Relaxed surfaces of In3SbSe2 (I4/mmm)

Miller indices refer to the conventional cell with roughly a = 4.3 Å, c = 17.8 Å. A slab's termination, or an adsorbate's site, needn't be the most stable one. Unless it was free, the lattice is the bulk crystal's, which may come from another functional.

A (103) slab (30 In, 10 Sb and 20 Se atoms), relaxed in r2SCAN+rVV10:
60
Lattice="8.3837 0 0 -2.0959 10.7909 0 0 0 31.4275" pbc="T T F"
In 6.285 8.724 7.027
In -0.003 4.481 7.287
In 4.197 4.473 7.279
Sb -0.016 7.216 8.896
Sb 4.208 7.211 8.898
Se 2.094 3.38 9.01
Se 6.29 3.385 9.031
Se 4.196 0.005 9.167
Se 6.286 10.748 9.211
In 2.094 5.821 10.372
In 6.289 5.855 10.387
In 0.051 9.606 10.478
In 4.143 9.6 10.48
In 4.203 2.214 10.622
In -0.002 2.254 10.635
Sb -0.006 4.741 12.282
Sb 4.186 4.712 12.264
Se 2.094 0.927 12.352
Se 6.287 0.932 12.35
Se 6.282 8.342 12.505
Se 2.103 8.351 12.472
In 2.094 3.48 13.98
In 6.287 3.469 13.983
In -0.006 7.15 13.992
In 4.199 7.136 13.994
In 2.098 10.592 14.02
In 6.286 10.591 14.025
Sb 0 2.242 15.714
Sb 4.192 2.242 15.714
Se 2.106 5.925 15.718
Se 6.279 5.929 15.719
Se 0.009 9.346 15.708
Se 4.181 9.35 15.71
In 2.097 1.015 17.444
In 6.289 1.004 17.447
In 0.002 4.684 17.403
In 4.189 4.683 17.407
In 2.089 8.139 17.434
In 6.294 8.125 17.436
Se 0.006 6.933 18.923
Se 4.185 6.923 18.955
Se 2.097 3.552 19.077
Se 6.289 3.557 19.075
Sb 6.294 10.533 19.145
Sb 2.102 10.563 19.164
In 0.002 2.23 20.792
In 4.181 2.27 20.806
In 2.145 5.675 20.947
In 6.237 5.669 20.95
In -0.001 9.42 21.04
In 4.193 9.454 21.056
Se 0.002 4.527 22.216
Se 4.188 4.479 22.26
Se 2.093 1.098 22.396
Se 6.289 1.103 22.417
Sb 2.08 8.064 22.53
Sb 6.304 8.058 22.532
In 0.003 0.003 24.14
In 4.187 0.011 24.149
In 0.003 6.55 24.4

A (001) slab (6 In, 2 Sb and 4 Se atoms), relaxed in r2SCAN+rVV10:
12
Lattice="4.1919 0 0 0 4.1919 0 0 0 29.1457" pbc="T T F"
Se 0 0 7.164
In 2.096 2.096 7.295
In 0 0 9.964
Sb 2.096 2.096 10.308
In 2.096 2.096 13.167
Se 0 0 13.291
Se 2.096 2.096 15.855
In 0 0 15.979
Sb 0 0 18.838
In 2.096 2.096 19.181
In 0 0 21.851
Se 2.096 2.096 21.982

A (211) slab (36 In, 12 Sb and 24 Se atoms), relaxed in r2SCAN+rVV10 with the first 26 atoms held:
72
Lattice="9.3733 0 0 -3.7493 17.6393 0 0 0 25.5243" pbc="T T F"
Sb 4.687 0.498 10.898
Sb -1.875 9.318 10.898
In 7.499 6.365 11.214
In 0.937 15.185 11.214
Se 7.499 3.599 11.509
Se 0.937 12.418 11.509
In 7.499 0.598 11.83
In 0.937 9.417 11.83
Se 0.937 6.416 12.151
Se 3.749 15.236 12.151
In 0.937 3.65 12.447
In 3.749 12.47 12.447
Sb 0.937 0.697 12.762
Sb 3.749 9.517 12.762
In 3.749 6.564 13.078
In -2.812 15.384 13.078
Se 3.749 3.798 13.373
Se 6.561 12.617 13.373
In 3.749 0.797 13.694
In 6.561 9.617 13.694
Se 6.561 6.616 14.015
Se 0 15.435 14.015
In 6.561 3.849 14.311
In 0 12.669 14.311
Sb 6.561 0.897 14.626
Sb 0 9.716 14.626
Sb 5.772 8.723 6.89
In -0.978 15.046 7.575
In 5.48 0.111 7.847
Se 5.649 3.492 7.796
In 5.937 6.113 7.869
Se -1.012 12.065 7.918
In -1.049 9.26 8.097
Se -0.829 5.901 8.568
Se 1.874 14.767 8.573
In 1.571 12.092 8.84
Sb 8.492 0.355 8.91
In 8.224 3.242 8.856
Sb 1.843 9.189 8.91
In 4.638 15 9.401
In 1.892 6.22 9.489
In 4.731 9.364 9.598
Se 1.959 3.411 9.714
Se 4.727 12.206 9.755
In 1.799 0.571 10.024
In 4.625 3.439 10.382
Se 4.786 6.215 10.383
Se -1.748 15.026 10.417
In -1.979 12.282 10.467
Se -0.099 3.999 15.141
In 0.061 6.776 15.143
Se 2.685 12.828 15.107
In 2.917 15.571 15.057
In 2.887 9.643 15.5
Se 2.727 6.803 15.81
Se 5.584 15.648 15.77
In -0.044 0.85 15.926
In 2.795 3.994 16.035
In 5.673 12.854 16.123
Sb 2.844 1.025 16.615
Sb 5.568 9.859 16.614
In 5.836 6.973 16.669
In -0.634 15.762 16.684
Se 5.515 4.313 16.956
Se -0.937 13.086 16.951
In 5.736 0.955 17.427
Se 1.95 15.788 17.607
In 8.123 4.102 17.655
Se -0.962 6.722 17.729
In -0.794 10.103 17.677
In 1.915 12.808 17.949
Sb 8.288 1.491 18.634

A (316) slab (27 In, 9 Sb and 18 Se atoms), relaxed in r2SCAN+rVV10 with the first 18 atoms held:
54
Lattice="10.9926 0 0 -4.5985 11.6118 0 0 0 24.0764" pbc="T T F"
In 3.029 1.359 10.812
Sb 7.796 3.274 10.831
Se 6.187 7.186 10.792
In 0 9.08 10.831
In 1.57 5.189 10.85
Se 4.805 10.973 10.87
Sb 5.398 0.054 12.038
Se 3.789 3.966 11.999
In 8.595 5.86 12.038
In 7.025 9.751 12.019
In 10.165 1.969 12.057
Se 2.408 7.754 12.077
Se 1.392 0.747 13.206
In 6.197 2.641 13.245
In 4.627 6.532 13.226
Sb -1.599 8.447 13.245
Se 0.01 4.534 13.285
In 3.168 10.361 13.265
In 1.074 6.984 6.777
Sb 8.848 1.37 7.109
In -0.896 11.102 7.168
In 2.096 3.33 7.27
Se 6.864 5.102 7.282
Se 5.649 8.931 7.45
In 9.105 3.932 8.301
Sb 1.558 9.624 8.431
Se 4.496 2.005 8.511
In 7.554 7.388 8.461
In 6.087 11.361 8.503
Se 3.153 5.808 8.649
In 6.943 0.69 9.322
Sb -0.775 6.463 9.28
In 5.386 4.464 9.467
In 3.917 8.371 9.546
Se -2.524 10.62 9.593
Se 0.855 2.683 9.885
Se 5.342 9.037 14.191
Se 8.721 1.1 14.484
In 2.28 3.349 14.53
In 0.811 7.256 14.61
Sb 6.972 5.257 14.796
In -0.746 11.031 14.755
Se 3.044 5.912 15.428
In 0.11 0.36 15.573
Sb 4.639 2.096 15.646
In -1.357 4.332 15.615
Se 1.701 9.715 15.565
In -2.908 7.789 15.775
Se 0.549 2.789 16.627
Se -0.667 6.619 16.794
In 4.101 8.391 16.806
In 7.093 0.618 16.908
Sb -2.65 10.351 16.968
In 5.123 4.736 17.3

A (115) slab (30 In, 10 Sb and 20 Se atoms), relaxed in r2SCAN+rVV10:
60
Lattice="5.9282 0 0 2.9641 22.9625 0 0 0 25.2231" pbc="T T F"
In 5.928 8.411 6.966
Se 2.964 8.857 7.394
Sb 2.964 4.727 7.545
In 5.928 5.115 7.603
Se 2.964 0.369 7.936
In 5.928 0.441 8.045
In 2.964 18.787 8.025
Se 5.928 19.375 8.485
Sb 5.928 15.323 8.637
In 2.964 15.593 8.762
Se 5.928 10.913 9.071
In 2.964 10.813 9.158
In 2.964 6.974 9.348
In 2.964 2.595 9.533
Se 5.928 7.108 9.683
Sb 5.928 2.977 9.798
In 5.928 21.509 10.017
Se 2.964 21.539 10.183
In 5.928 17.561 10.494
In 5.928 13.226 10.647
Sb 2.964 13.339 10.809
Se 2.964 17.658 10.769
Se 2.964 8.983 11.276
In 5.928 9.323 11.333
In 5.928 5.161 11.679
Se 2.964 5.233 11.809
In 5.928 0.821 11.923
Sb 2.964 0.905 12.014
Se 5.928 19.627 12.345
In 2.964 19.826 12.476
In 2.964 15.58 12.747
Se 5.928 15.779 12.878
Sb 5.928 11.538 13.209
In 2.964 11.622 13.3
Se 5.928 7.21 13.414
In 2.964 7.283 13.544
In 2.964 3.12 13.891
Se 5.928 3.46 13.947
Sb 2.964 22.066 14.415
Se 2.964 17.748 14.454
In 5.928 22.18 14.576
In 5.928 17.845 14.729
Se 2.964 13.867 15.04
In 5.928 13.897 15.206
Sb 2.964 9.466 15.425
Se 2.964 5.335 15.54
In 5.928 9.848 15.69
In 5.928 5.469 15.875
In 5.928 1.63 16.065
Se 2.964 1.53 16.152
In 2.964 19.813 16.461
Sb 5.928 20.083 16.586
Se 5.928 16.031 16.738
In 2.964 12.002 17.178
In 2.964 16.619 17.199
Se 5.928 12.074 17.287
In 2.964 7.328 17.62
Sb 5.928 7.716 17.678
Se 5.928 3.586 17.829
In 2.964 4.032 18.257

A (101) slab (24 In, 8 Sb and 16 Se atoms), relaxed in r2SCAN+rVV10 with the first 22 atoms held:
48
Lattice="8.3837 0 0 -2.0959 9.0167 0 0 0 30.6482" pbc="T T F"
In 2.096 1.427 11.937
In 6.288 1.427 11.937
Se 2.096 4.133 12.584
Se 6.288 4.133 12.584
In 2.096 7.068 13.286
In 6.288 7.068 13.286
Se 0 0.987 13.987
Se 4.192 0.987 13.987
In 0 3.692 14.634
In 4.192 3.692 14.634
Sb 0 6.581 15.324
Sb 4.192 6.581 15.324
In 2.096 0.452 16.014
In 6.288 0.452 16.014
Se 2.096 3.158 16.661
Se 6.288 3.158 16.661
In 2.096 6.093 17.363
In 6.288 6.093 17.363
Se 0 0.012 18.064
Se 4.192 0.012 18.064
In 0 2.718 18.711
In 4.192 2.718 18.711
Sb -0.071 8.735 7.015
In 6.347 2.208 7.83
In 2.056 2.236 8.269
Se 2.076 4.87 8.512
Se 6.369 5.029 8.596
In 6.471 7.827 9.09
In 1.917 8.062 9.103
Se -0.008 1.978 10.029
Se 4.207 1.983 9.965
In 4.227 4.741 10.308
In 0.022 4.693 10.445
Sb 4.22 7.561 11.054
Sb 0.023 7.519 11.293
Sb 4.169 5.643 19.355
Sb -0.028 5.6 19.594
In 4.17 8.468 20.203
In -0.035 8.421 20.34
Se 6.296 2.167 20.619
Se 2.081 2.162 20.684
In 2.275 5.1 21.545
In 6.105 5.335 21.559
Se 6.207 8.132 22.052
Se 2.115 8.291 22.136
In 4.232 1.909 22.379
In -0.059 1.937 22.818
Sb 4.263 4.427 23.633

A (105) slab (30 In, 10 Sb and 20 Se atoms), relaxed in r2SCAN+rVV10 with the first 22 atoms held:
60
Lattice="8.3837 0 0 -2.0959 13.665 0 0 0 27.791" pbc="T T F"
Se 0 9.319 11.581
Se 4.192 9.319 11.581
In 0 4.319 12.138
In 4.192 4.319 12.138
Sb 2.096 12.864 12.55
Sb 6.288 12.864 12.55
In 2.096 7.743 12.963
In 6.288 7.743 12.963
Se 2.096 2.743 13.52
Se 6.288 2.743 13.52
In 0 11.256 13.895
In 4.192 11.256 13.895
Se 0 6.105 14.271
Se 4.192 6.105 14.271
In 0 1.104 14.828
In 4.192 1.104 14.828
Sb 2.096 9.649 15.241
Sb 6.288 9.649 15.241
In 2.096 4.528 15.653
In 6.288 4.528 15.653
Se 0 13.193 16.21
Se 4.192 13.193 16.21
Sb -0.006 5.768 7.162
In 4.16 0.214 7.525
In 0.03 0.225 7.567
Se 2.156 9.277 8.215
Se 6.214 9.287 8.222
In 1.958 4.402 8.727
In 6.429 4.388 8.729
In 4.185 7.361 8.778
In -0.009 7.995 8.934
Se 0.01 12.487 9.042
Se 4.18 12.521 9.02
Sb 4.192 2.722 9.615
Sb 0.009 2.444 9.916
In 2.157 10.89 10.28
In 6.222 10.884 10.305
In 2.112 0.717 11.035
In 6.271 0.742 11.043
Se 2.078 5.84 11.075
Se 6.311 5.841 11.064
Se 0.018 3.007 16.716
Se 4.168 3.007 16.727
In 4.208 8.106 16.748
In -0.016 8.131 16.756
In 2.161 11.628 17.486
In 6.227 11.622 17.511
Sb 2.087 6.403 17.875
Sb 6.287 6.125 18.176
Se -0.01 10.025 18.749
Se 4.204 9.991 18.771
In 2.105 0.852 18.857
In 6.294 1.486 19.013
In 0.138 4.446 19.064
In 4.051 4.459 19.062
Se 2.169 13.226 19.569
Se 6.228 13.236 19.576
In 2.066 8.623 20.224
In 6.32 8.633 20.266
Sb 2.102 3.08 20.629

A (112) slab (15 In, 5 Sb and 10 Se atoms), relaxed in r2SCAN+rVV10 with the first 10 atoms held:
30
Lattice="5.9282 0 0 0 9.2571 0 0 0 27.4293" pbc="T T F"
Sb 0 6.41 11.835
In 2.964 6.41 11.835
Se 2.964 0.012 12.802
In 0 9.223 12.786
Se 0 2.602 13.677
In 2.964 2.647 13.692
In 0 5.461 14.643
Sb 2.964 5.461 14.643
Se 0 8.32 15.61
In 2.964 8.274 15.594
In 0 0.871 7.183
Se 2.964 1.903 7.365
Se 0 4.454 8.196
In 2.964 4.37 8.306
In 0 7.103 8.903
Sb 2.964 7.323 8.984
In 2.964 0.876 9.869
Se 0 0.992 10.146
In 0 3.619 10.824
Se 2.964 3.512 10.966
In 0 1.722 16.494
Se 2.964 1.652 16.47
Sb 0 4.536 17.454
In 2.964 4.531 17.836
In 0 7.379 18.245
Se 2.964 7.46 18.452
In 2.964 0.843 19.112
Se 0 0.679 19.2
In 0 3.311 20.157
Sb 2.964 3.292 20.574
